Relaxed structures from a DFT study of an S vacancy near the interface of amorphous HfO2 on monolayer MoS2

They can include metastable forms and reference structures, such as a clean host or a free molecule. Learned potentials proposed many of the starting structures, and made any amorphous part.

A periodic cell (H8Hf46Mo16O96S31, charge -4), relaxed in r2SCAN+rVV10:
197
Lattice="12.6898 0 0 0 10.9897 0 0 0 19.6023" pbc="T T T"
S 7.818 1.495 1.424
S 7.824 7.011 1.426
S 11.099 6.952 1.435
S 3.066 9.719 1.419
S 9.483 9.772 1.4
S 1.5 1.494 1.514
S 4.63 1.518 1.495
S 11.057 1.492 1.496
S 6.216 4.249 1.492
S 9.458 4.225 1.477
S 12.648 4.292 1.519
S 4.546 7.018 1.484
S 0.022 9.638 1.493
S 6.182 9.74 1.537
S 3.024 4.346 1.593
Mo 12.618 0.534 3.043
Mo 6.256 0.615 3.03
Mo 9.415 0.574 2.995
Mo 7.836 3.326 3
Mo 6.229 6.109 3.015
Mo 9.421 6.09 2.991
Mo 11.016 8.778 2.976
Mo 7.889 8.855 2.977
Mo 3.075 0.558 3.054
Mo 1.474 3.319 3.096
Mo 4.651 3.344 3.071
Mo 11.03 3.328 3.061
Mo 12.548 6.062 3.136
Mo 1.633 8.766 3.085
Mo 4.55 8.797 3.087
Mo 3.083 6.175 3.15
S 7.836 7.022 4.533
S 9.455 9.717 4.518
S 12.626 9.654 4.543
S 1.472 1.451 4.591
S 4.666 1.497 4.607
S 7.845 1.513 4.569
S 10.977 1.454 4.607
S 12.581 4.229 4.648
S 6.274 4.27 4.562
S 9.406 4.257 4.573
S 10.948 7.001 4.577
S 6.263 9.731 4.557
S 3.08 4.266 4.666
S 1.458 6.986 4.659
S 4.716 6.981 4.657
S 3.062 9.774 4.682
H 8.979 10.096 6.606
H 11.518 7.397 6.661
H 8.899 3.374 7.116
O 2.447 1.996 7.283
H 6.278 5.446 7.281
O 9.109 10.709 7.349
O 11.891 10.651 7.343
Hf 10.677 1.159 7.423
O 12.163 7.465 7.393
O 12 2.554 7.464
O 6.653 6.288 7.575
O 3.609 6.581 7.609
O 1.524 4.712 7.66
O 5.295 3.825 7.776
O 8.848 2.827 7.922
O 4.265 9.719 7.88
O 1.872 9.7 8.031
Hf 3.551 4.688 8.18
Hf 3.051 0.443 8.318
O 5.116 1.04 8.279
Hf 1.012 2.801 8.382
O 11.006 4.921 8.426
Hf 12.627 9.238 8.423
O 7.507 8.935 8.508
Hf 6.543 2.559 8.639
Hf 0.061 5.796 8.566
Hf 3.23 8.131 8.686
Hf 5.936 10.178 8.855
O 1.277 7.43 9.133
O 7.449 0.642 9.245
O 1.02 1.058 9.338
Hf 7.142 7.005 9.273
O 10.365 0.736 9.383
O 9.061 6.382 9.434
O 10.663 8.822 9.438
Hf 9.062 10.04 9.376
O 2.985 3.173 9.564
O 7.399 4.383 9.583
Hf 9.538 4.351 9.626
O 5.237 8.002 9.623
O 0.669 4.209 10.039
O 3.585 5.577 10.087
O 3.135 0.117 10.33
O 12.109 6.505 10.438
O 0.412 9.636 10.395
O 5.904 2.501 10.522
O 11.094 3.175 10.604
O 3.019 8.231 10.845
O 5.765 10.531 10.798
Hf 10.149 7.326 10.947
O 8.393 8.508 10.86
O 8.521 2.624 10.992
O 6.477 6.203 11.126
Hf 1.126 0.459 11.22
Hf 0.833 7.848 11.217
Hf 10.271 1.526 11.282
Hf 2.731 4.027 11.348
O 8.83 10.9 11.306
Hf 7.064 1.041 11.426
O 10.181 5.307 11.411
Hf 4.562 6.837 11.359
Hf 6.755 4.138 11.556
Hf 12.12 4.672 11.66
Hf 3.996 10.101 11.846
O 1.416 5.56 11.978
O 1.724 2.274 12.093
O 11.581 8.211 12.145
O 11.99 0.721 12.187
O 4.763 4.377 12.19
O 5.226 8.542 12.476
O 2.055 10.23 12.532
Hf 8.195 9.272 12.767
O 6.776 2.424 13.03
O 8.122 4.65 13.031
O 9.22 7.371 13.003
O 4.503 0.518 13.077
O 1.431 7.904 13.092
O 3.684 6.574 13.227
O 7.11 10.882 13.206
O 9.75 1.679 13.276
O 12.266 3.583 13.376
O 9.896 9.811 13.517
O 2.684 4.051 13.635
O 12.131 6.149 13.694
Hf 1.71 6.086 14.039
Hf 11.114 0.352 14.145
Hf 10.991 7.937 14.087
Hf 1.269 2.595 14.15
O 5.958 5.958 14.179
Hf 8.468 2.99 14.294
Hf 4.543 4.501 14.429
Hf 7.998 6.264 14.399
Hf 5.002 7.784 14.36
O 7.152 8.302 14.41
Hf 1.556 9.456 14.428
Hf 5.839 0.858 14.477
O 12.198 9.589 14.547
O 1.654 0.543 14.676
O 3.504 9.089 14.883
O 4.705 2.504 15.067
Hf 11.503 4.773 15.208
O 9.943 6.16 15.151
O 12.379 1.758 15.333
O 10.13 3.256 15.445
O 0.871 4.564 15.351
O 1.285 7.537 15.43
O 7.75 4.51 15.499
O 3.329 5.774 15.519
O 7.47 1.765 15.554
O 5.659 10.257 15.687
O 10.132 0.514 15.81
O 9.878 8.69 15.882
O 2.19 2.608 16.102
O 5.193 7.759 16.369
O 5.228 4.491 16.542
O 11.929 6.53 16.464
O 7.798 6.89 16.464
Hf 1.228 0.723 16.728
Hf 7.044 8.845 16.669
O 1.582 9.68 16.673
Hf 3.864 9.517 16.904
Hf 11.162 2.069 17.05
Hf 4.169 2.493 17.057
Hf 10.109 7.105 17.14
O 8.041 10.511 17.11
O 11.762 4.068 17.166
O 3.294 0.539 17.251
Hf 1.157 3.994 17.332
Hf 7.158 5.038 17.344
Hf 0.76 7.735 17.304
O 12.019 0.115 17.386
Hf 10.199 10.179 17.401
Hf 3.751 5.988 17.483
Hf 7.667 1.506 17.555
O 5.72 1.614 17.85
O 2.996 7.906 17.785
O 1.553 5.932 17.887
O 11.523 8.483 17.927
O 0.479 2.204 17.995
O 3.186 4.005 18.028
O 7.83 3.397 18.077
O 9.697 1.229 18.178
O 9.1 5.642 18.211
O 8.824 8.489 18.229
O 5.612 9.343 18.158
O 5.625 6.009 18.484
H 9.442 4.99 18.843
H 5.788 9.777 19.015
H 8.672 8.298 19.168
H 5.67 6.467 19.345

A periodic cell (H8Hf46Mo16O96S31, charge -4), relaxed in r2SCAN+rVV10:
197
Lattice="12.6898 0 0 0 10.9897 0 0 0 19.6023" pbc="T T T"
S 7.817 1.471 1.433
S 11.073 6.932 1.41
S 7.799 6.976 1.427
S 9.46 9.728 1.439
S 1.49 1.436 1.526
S 4.632 1.467 1.495
S 11.061 1.456 1.509
S 3.024 4.229 1.538
S 6.211 4.21 1.485
S 9.465 4.192 1.478
S 12.678 4.268 1.54
S 0.021 9.577 1.503
S 3.084 9.662 1.457
S 6.23 9.737 1.498
S 4.48 6.974 1.551
Mo 6.252 0.564 3.035
Mo 9.406 0.556 3.006
Mo 7.837 3.305 3.002
Mo 6.211 6.058 3.017
Mo 9.403 6.054 2.99
Mo 11.005 8.727 2.989
Mo 7.837 8.809 2.99
Mo 3.075 0.518 3.062
Mo 12.614 0.472 3.054
Mo 1.53 3.259 3.113
Mo 4.65 3.29 3.071
Mo 11.036 3.302 3.064
Mo 12.532 6.092 3.116
Mo 1.634 8.732 3.112
Mo 4.658 8.842 3.066
Mo 2.998 5.957 3.159
S 7.814 6.973 4.538
S 9.436 9.682 4.515
S 1.467 1.389 4.607
S 10.983 1.43 4.614
S 4.67 1.455 4.614
S 7.838 1.491 4.572
S 6.268 4.233 4.571
S 9.411 4.228 4.571
S 12.598 4.221 4.633
S 4.651 6.962 4.6
S 10.927 6.961 4.589
S 12.621 9.605 4.559
S 6.288 9.722 4.6
S 3.101 4.166 4.707
S 1.458 6.935 4.655
S 3.107 9.714 4.657
H 8.978 10.102 6.601
H 11.507 7.407 6.665
H 8.897 3.39 7.109
O 2.45 2.016 7.282
H 6.276 5.459 7.28
O 9.116 10.716 7.341
O 11.898 10.669 7.338
Hf 10.68 1.172 7.413
O 12.161 7.48 7.389
O 11.997 2.571 7.464
O 6.651 6.302 7.569
O 3.613 6.593 7.606
O 1.525 4.728 7.657
O 5.298 3.84 7.774
O 8.844 2.844 7.916
O 4.267 9.737 7.875
O 1.875 9.717 8.021
Hf 3.553 4.699 8.176
Hf 3.054 0.461 8.315
O 5.119 1.056 8.275
Hf 1.011 2.817 8.377
O 11.007 4.938 8.42
Hf 12.63 9.253 8.416
O 7.508 8.948 8.503
Hf 6.547 2.575 8.634
Hf 0.062 5.812 8.557
Hf 3.233 8.147 8.677
Hf 5.938 10.193 8.851
O 1.279 7.447 9.125
O 7.451 0.656 9.239
O 1.022 1.074 9.332
Hf 7.143 7.018 9.267
O 10.364 0.75 9.375
O 9.063 6.399 9.427
O 10.666 8.838 9.432
Hf 9.064 10.054 9.369
O 2.987 3.187 9.562
O 7.4 4.403 9.579
Hf 9.539 4.367 9.619
O 5.238 8.018 9.617
O 0.671 4.224 10.035
O 3.586 5.591 10.085
O 3.137 0.134 10.326
O 12.11 6.521 10.431
O 0.415 9.651 10.388
O 5.907 2.518 10.517
O 11.096 3.191 10.597
O 3.02 8.248 10.837
O 5.766 10.546 10.794
Hf 10.151 7.343 10.94
O 8.395 8.524 10.855
O 8.523 2.641 10.983
O 6.477 6.219 11.122
Hf 1.128 0.475 11.214
Hf 0.835 7.864 11.21
Hf 10.271 1.543 11.273
Hf 2.731 4.043 11.344
O 8.831 10.916 11.3
Hf 7.066 1.056 11.42
O 10.182 5.324 11.405
Hf 4.563 6.856 11.351
Hf 6.757 4.154 11.552
Hf 12.12 4.687 11.654
Hf 3.997 10.118 11.842
O 1.414 5.578 11.974
O 1.724 2.29 12.09
O 11.583 8.226 12.139
O 11.99 0.738 12.179
O 4.766 4.389 12.189
O 5.226 8.558 12.473
O 2.055 10.247 12.526
Hf 8.195 9.288 12.761
O 6.78 2.44 13.024
O 8.123 4.668 13.03
O 9.22 7.387 13
O 4.503 0.539 13.07
O 1.432 7.921 13.086
O 3.684 6.589 13.217
O 7.111 10.898 13.2
O 9.751 1.699 13.268
O 12.267 3.603 13.372
O 9.896 9.829 13.51
O 2.683 4.07 13.631
O 12.132 6.168 13.695
Hf 1.709 6.104 14.034
Hf 11.114 0.371 14.135
Hf 1.269 2.613 14.145
Hf 10.99 7.954 14.081
O 5.96 5.974 14.174
Hf 8.471 3.01 14.29
Hf 4.543 4.52 14.423
Hf 8 6.281 14.398
Hf 5 7.796 14.355
O 7.151 8.319 14.407
Hf 1.552 9.473 14.421
Hf 5.84 0.877 14.469
O 12.196 9.608 14.54
O 1.654 0.56 14.669
O 3.501 9.102 14.873
O 4.707 2.524 15.063
Hf 11.504 4.791 15.208
O 9.944 6.178 15.151
O 12.379 1.775 15.327
O 10.131 3.274 15.441
O 0.872 4.582 15.35
O 1.279 7.556 15.425
O 7.47 1.784 15.548
O 7.753 4.529 15.5
O 3.333 5.801 15.511
O 5.656 10.273 15.674
O 10.13 0.532 15.799
O 9.877 8.705 15.874
O 2.191 2.624 16.097
O 5.192 7.776 16.365
O 5.231 4.514 16.538
O 11.929 6.541 16.472
O 7.797 6.91 16.466
Hf 1.227 0.741 16.721
Hf 7.041 8.864 16.657
O 1.582 9.699 16.664
Hf 3.86 9.535 16.89
Hf 11.164 2.086 17.044
Hf 4.17 2.51 17.051
Hf 10.11 7.123 17.142
O 8.037 10.528 17.101
O 3.294 0.555 17.246
O 11.763 4.083 17.164
Hf 1.159 4.01 17.331
Hf 7.154 5.058 17.345
Hf 0.76 7.753 17.302
O 12.019 0.133 17.376
Hf 10.2 10.195 17.382
Hf 7.668 1.525 17.547
Hf 3.75 6.011 17.478
O 5.72 1.627 17.843
O 2.994 7.929 17.779
O 1.557 5.95 17.882
O 11.525 8.507 17.916
O 0.481 2.218 17.99
O 3.188 4.026 18.015
O 7.823 3.415 18.076
O 5.607 9.363 18.145
O 9.696 1.244 18.171
O 9.1 5.656 18.207
O 8.834 8.515 18.226
O 5.616 6.026 18.497
H 9.444 5.005 18.839
H 5.792 9.852 18.967
H 8.702 8.351 19.173
H 5.658 6.461 19.368

A periodic cell (H8Hf46Mo16O96S31, charge -4), relaxed in r2SCAN+rVV10:
197
Lattice="12.6898 0 0 0 10.9897 0 0 0 19.6023" pbc="T T T"
S 0.172 7.467 1.084
S 7.862 1.637 1.398
S 3.128 9.834 1.413
S 9.594 9.779 1.397
S 0.006 10.08 1.404
S 1.554 1.694 1.491
S 4.679 1.667 1.477
S 11.067 1.698 1.497
S 6.283 4.375 1.516
S 9.52 4.447 1.54
S 4.624 7.127 1.535
S 7.923 7.097 1.459
S 6.304 9.886 1.473
S 12.652 4.422 1.584
S 3.085 4.486 1.579
Mo 11.296 8.638 2.811
Mo 9.453 0.731 2.949
Mo 1.503 8.836 2.88
Mo 3.11 0.712 3.011
Mo 6.299 0.728 3.002
Mo 12.652 0.813 3.047
Mo 7.884 3.446 3.03
Mo 7.892 8.923 2.976
Mo 4.726 8.956 3.028
Mo 1.567 3.476 3.111
Mo 4.7 3.472 3.079
Mo 11.034 3.478 3.106
Mo 6.298 6.223 3.057
Mo 9.425 6.228 3.136
Mo 12.667 6.288 3.111
Mo 3.142 6.25 3.193
S 9.643 9.768 4.36
S 12.648 9.786 4.412
S 3.067 9.833 4.518
S 1.558 1.604 4.597
S 4.708 1.598 4.582
S 7.887 1.596 4.56
S 10.979 1.579 4.61
S 6.316 4.376 4.596
S 9.422 4.369 4.647
S 11.049 7.093 4.6
S 1.519 7.167 4.64
S 4.761 7.174 4.644
S 7.856 7.174 4.61
S 6.338 9.883 4.561
S 3.154 4.381 4.702
S 12.639 4.375 4.668
H 9.019 10.062 6.549
H 11.594 7.384 6.611
H 8.89 3.345 7.117
O 2.437 1.962 7.308
H 6.265 5.4 7.291
O 11.896 10.607 7.319
O 9.117 10.653 7.314
Hf 10.681 1.114 7.413
O 12.184 7.434 7.398
O 11.998 2.514 7.477
O 6.625 6.249 7.582
O 3.592 6.546 7.607
O 1.514 4.675 7.678
O 5.279 3.784 7.778
O 8.836 2.797 7.923
O 4.25 9.68 7.879
O 1.863 9.661 8.04
Hf 3.541 4.654 8.194
Hf 3.038 0.403 8.335
O 5.098 1.002 8.286
Hf 1.001 2.765 8.409
O 11.002 4.881 8.439
Hf 12.618 9.205 8.433
O 7.485 8.896 8.5
Hf 6.532 2.522 8.639
Hf 0.05 5.767 8.572
Hf 3.221 8.09 8.698
Hf 5.918 10.139 8.861
O 7.437 0.6 9.23
O 1.272 7.393 9.155
Hf 7.125 6.968 9.277
O 10.353 0.695 9.368
O 1.003 1.016 9.354
O 9.045 6.341 9.429
O 10.649 8.786 9.431
Hf 9.045 10 9.354
O 2.977 3.14 9.58
O 7.38 4.349 9.585
Hf 9.522 4.31 9.627
O 5.22 7.967 9.632
O 0.668 4.17 10.066
O 3.562 5.55 10.094
O 3.12 0.076 10.343
O 12.093 6.47 10.441
O 0.398 9.595 10.408
O 5.89 2.464 10.521
O 11.082 3.137 10.607
O 8.375 8.472 10.847
O 5.751 10.497 10.804
Hf 10.131 7.29 10.941
O 3.005 8.193 10.865
O 8.51 2.586 10.979
O 6.462 6.17 11.132
Hf 1.11 0.414 11.239
Hf 0.822 7.806 11.234
Hf 10.257 1.484 11.275
O 8.814 10.861 11.29
Hf 7.054 1.007 11.423
Hf 2.694 3.998 11.358
O 10.162 5.272 11.414
Hf 4.545 6.796 11.377
Hf 6.734 4.104 11.558
Hf 12.097 4.636 11.672
Hf 3.978 10.062 11.859
O 1.387 5.539 11.997
O 1.706 2.234 12.105
O 11.561 8.17 12.145
O 11.97 0.684 12.191
O 4.743 4.356 12.194
O 5.213 8.506 12.485
O 2.038 10.186 12.551
Hf 8.169 9.236 12.756
O 6.761 2.391 13.025
O 8.1 4.618 13.033
O 9.194 7.338 12.996
O 4.481 0.483 13.087
O 1.4 7.869 13.121
O 3.66 6.545 13.242
O 7.098 10.853 13.204
O 9.728 1.652 13.268
O 12.248 3.553 13.382
O 9.87 9.782 13.503
O 2.66 4.018 13.641
O 12.109 6.123 13.729
Hf 11.084 0.323 14.15
Hf 1.681 6.058 14.068
Hf 10.958 7.913 14.082
Hf 1.246 2.556 14.159
O 5.935 5.928 14.189
Hf 8.451 2.962 14.297
Hf 4.519 4.47 14.435
Hf 7.977 6.233 14.399
Hf 4.983 7.755 14.371
O 7.132 8.27 14.407
Hf 5.825 0.825 14.477
Hf 1.52 9.409 14.458
O 12.163 9.559 14.551
O 1.628 0.494 14.693
O 3.47 9.038 14.901
O 4.691 2.473 15.072
Hf 11.481 4.747 15.24
O 9.925 6.142 15.155
O 12.355 1.721 15.334
O 10.11 3.23 15.45
O 0.848 4.519 15.363
O 7.733 4.484 15.504
O 3.304 5.737 15.529
O 1.233 7.494 15.478
O 7.448 1.744 15.557
O 5.634 10.218 15.674
O 10.097 0.489 15.81
O 9.83 8.668 15.871
O 2.173 2.56 16.104
O 5.175 7.73 16.38
O 11.893 6.46 16.548
O 7.772 6.863 16.464
O 5.206 4.461 16.554
Hf 1.205 0.674 16.741
Hf 7.023 8.824 16.661
O 1.553 9.631 16.708
Hf 3.833 9.463 16.915
Hf 11.145 2.026 17.055
Hf 4.152 2.44 17.062
Hf 10.062 7.087 17.138
O 8.003 10.495 17.113
O 11.752 4.009 17.183
O 3.274 0.491 17.264
Hf 1.145 3.936 17.337
Hf 7.127 5.019 17.346
O 11.988 0.078 17.381
Hf 0.719 7.681 17.378
Hf 10.159 10.149 17.404
Hf 3.72 5.937 17.494
Hf 7.654 1.492 17.561
O 2.979 7.859 17.816
O 5.705 1.565 17.858
O 1.559 5.865 17.878
O 11.457 8.472 17.914
O 0.468 2.149 18.01
O 3.172 3.939 18.043
O 7.8 3.384 18.083
O 9.674 1.203 18.185
O 9.068 5.63 18.226
O 8.78 8.472 18.225
O 5.59 9.311 18.162
O 5.59 5.982 18.505
H 9.403 4.989 18.874
H 5.792 9.858 18.941
H 8.637 8.338 19.176
H 5.666 6.49 19.332

A periodic cell (H8Hf46Mo16O96S31, charge -3, net moment 1 μB), relaxed in r2SCAN+rVV10:
197
Lattice="12.6898 0 0 0 10.9897 0 0 0 19.6023" pbc="T T T"
S 7.807 1.486 1.449
S 11.091 6.949 1.436
S 7.816 6.986 1.444
S 9.445 9.744 1.449
S 1.497 1.465 1.518
S 4.617 1.491 1.512
S 11.046 1.477 1.496
S 6.21 4.226 1.504
S 9.451 4.21 1.486
S 12.649 4.284 1.534
S 4.546 7.001 1.541
S 12.665 9.63 1.461
S 3.067 9.656 1.501
S 6.221 9.75 1.513
S 3.033 4.315 1.598
Mo 12.603 0.512 3.043
Mo 6.239 0.583 3.049
Mo 9.408 0.574 3.008
Mo 7.832 3.318 3.018
Mo 6.242 6.079 3.04
Mo 9.416 6.068 3.003
Mo 7.832 8.821 3.004
Mo 11.016 8.769 2.99
Mo 3.062 0.536 3.071
Mo 1.487 3.293 3.101
Mo 4.647 3.314 3.09
Mo 11.022 3.311 3.064
Mo 12.559 6.083 3.131
Mo 1.515 8.724 3.081
Mo 4.681 8.802 3.087
Mo 3.109 6.098 3.202
S 9.433 9.702 4.516
S 1.46 1.422 4.603
S 10.979 1.446 4.605
S 4.653 1.468 4.626
S 7.836 1.5 4.581
S 6.269 4.241 4.592
S 9.412 4.24 4.581
S 12.585 4.223 4.639
S 7.844 6.99 4.56
S 10.947 6.982 4.585
S 3.073 9.697 4.636
S 6.283 9.739 4.614
S 12.597 9.656 4.568
S 3.08 4.209 4.692
S 1.47 6.954 4.673
S 4.726 6.989 4.665
H 8.971 10.102 6.618
H 11.464 7.406 6.71
H 8.918 3.386 7.121
O 2.446 2.005 7.268
H 6.271 5.43 7.329
O 9.109 10.729 7.343
O 11.884 10.656 7.326
O 12.005 2.564 7.433
O 12.157 7.477 7.391
Hf 10.679 1.17 7.455
O 1.53 4.723 7.645
O 6.657 6.288 7.563
O 3.609 6.59 7.601
O 5.294 3.838 7.77
O 8.862 2.824 7.915
O 4.264 9.737 7.862
O 1.87 9.718 8.011
Hf 3.551 4.698 8.191
Hf 3.052 0.459 8.317
O 5.118 1.052 8.269
Hf 1.01 2.813 8.369
O 11.001 4.936 8.408
Hf 12.626 9.251 8.419
O 7.509 8.945 8.493
Hf 6.543 2.566 8.636
Hf 0.064 5.8 8.565
Hf 3.228 8.149 8.669
Hf 5.935 10.185 8.849
O 1.275 7.447 9.116
O 7.45 0.65 9.24
O 1.012 1.07 9.325
Hf 7.144 7.015 9.263
O 10.377 0.734 9.393
O 9.062 6.394 9.427
O 10.662 8.831 9.428
Hf 9.059 10.045 9.377
O 2.978 3.179 9.561
O 7.405 4.389 9.57
Hf 9.542 4.364 9.62
O 5.239 8.02 9.607
O 0.651 4.223 10.011
O 3.592 5.58 10.089
O 3.131 0.133 10.325
O 12.114 6.516 10.434
O 0.41 9.65 10.386
O 5.902 2.512 10.514
O 11.092 3.181 10.594
O 3.019 8.246 10.826
O 5.76 10.542 10.789
Hf 10.152 7.335 10.94
O 8.391 8.519 10.851
O 8.52 2.634 10.99
O 6.471 6.21 11.111
Hf 1.123 0.474 11.211
Hf 0.834 7.864 11.205
Hf 10.269 1.54 11.287
Hf 4.563 6.863 11.344
O 8.829 10.91 11.302
Hf 7.062 1.049 11.419
Hf 2.756 4.028 11.357
O 10.186 5.316 11.401
Hf 6.76 4.147 11.548
Hf 12.125 4.676 11.651
Hf 3.993 10.118 11.842
O 1.423 5.548 11.97
O 1.722 2.287 12.085
O 11.583 8.224 12.136
O 11.991 0.732 12.187
O 4.77 4.364 12.194
O 5.222 8.556 12.471
O 2.048 10.238 12.52
Hf 8.197 9.282 12.759
O 6.779 2.434 13.023
O 8.125 4.663 13.024
O 9.221 7.381 12.994
O 4.496 0.544 13.063
O 1.436 7.906 13.078
O 3.688 6.576 13.208
O 7.106 10.889 13.194
O 9.752 1.688 13.277
O 12.264 3.588 13.37
O 9.898 9.82 13.511
O 2.692 4.052 13.636
O 12.134 6.155 13.683
Hf 1.715 6.089 14.025
Hf 11.118 0.357 14.139
Hf 1.269 2.601 14.142
Hf 10.994 7.943 14.074
O 5.961 5.963 14.177
Hf 8.473 3.005 14.281
Hf 5 7.784 14.348
Hf 4.551 4.502 14.424
Hf 8.001 6.274 14.392
O 7.151 8.312 14.403
Hf 1.552 9.461 14.413
Hf 5.838 0.871 14.46
O 12.197 9.593 14.546
O 1.654 0.548 14.668
O 3.502 9.094 14.862
O 4.711 2.512 15.074
O 9.944 6.169 15.142
Hf 11.506 4.78 15.197
O 12.382 1.764 15.331
O 0.874 4.568 15.342
O 10.13 3.265 15.444
O 1.29 7.542 15.416
O 7.47 1.779 15.538
O 7.754 4.52 15.496
O 3.339 5.788 15.507
O 5.658 10.271 15.668
O 10.127 0.525 15.803
O 9.869 8.702 15.874
O 2.196 2.609 16.098
O 5.194 7.776 16.364
O 5.231 4.501 16.549
O 11.93 6.538 16.452
O 7.798 6.905 16.463
Hf 7.042 8.862 16.639
Hf 1.228 0.728 16.719
O 1.585 9.686 16.66
Hf 3.857 9.519 16.876
Hf 11.165 2.08 17.041
Hf 4.174 2.492 17.059
Hf 10.11 7.114 17.128
O 8.03 10.522 17.124
O 11.767 4.077 17.162
O 3.295 0.54 17.257
Hf 1.162 3.996 17.319
Hf 7.154 5.052 17.335
Hf 0.762 7.739 17.287
O 12.019 0.123 17.382
Hf 10.2 10.186 17.378
Hf 7.677 1.529 17.526
Hf 3.748 5.993 17.472
O 2.998 7.915 17.781
O 5.73 1.607 17.856
O 1.558 5.935 17.878
O 11.528 8.491 17.916
O 0.483 2.21 17.994
O 3.188 4.007 18.028
O 7.815 3.415 18.092
O 5.604 9.36 18.146
O 9.696 1.245 18.175
O 9.102 5.654 18.208
O 8.846 8.505 18.23
O 5.617 6.022 18.493
H 9.456 4.97 18.795
H 5.803 9.994 18.849
H 8.702 8.32 19.169
H 5.691 6.535 19.315
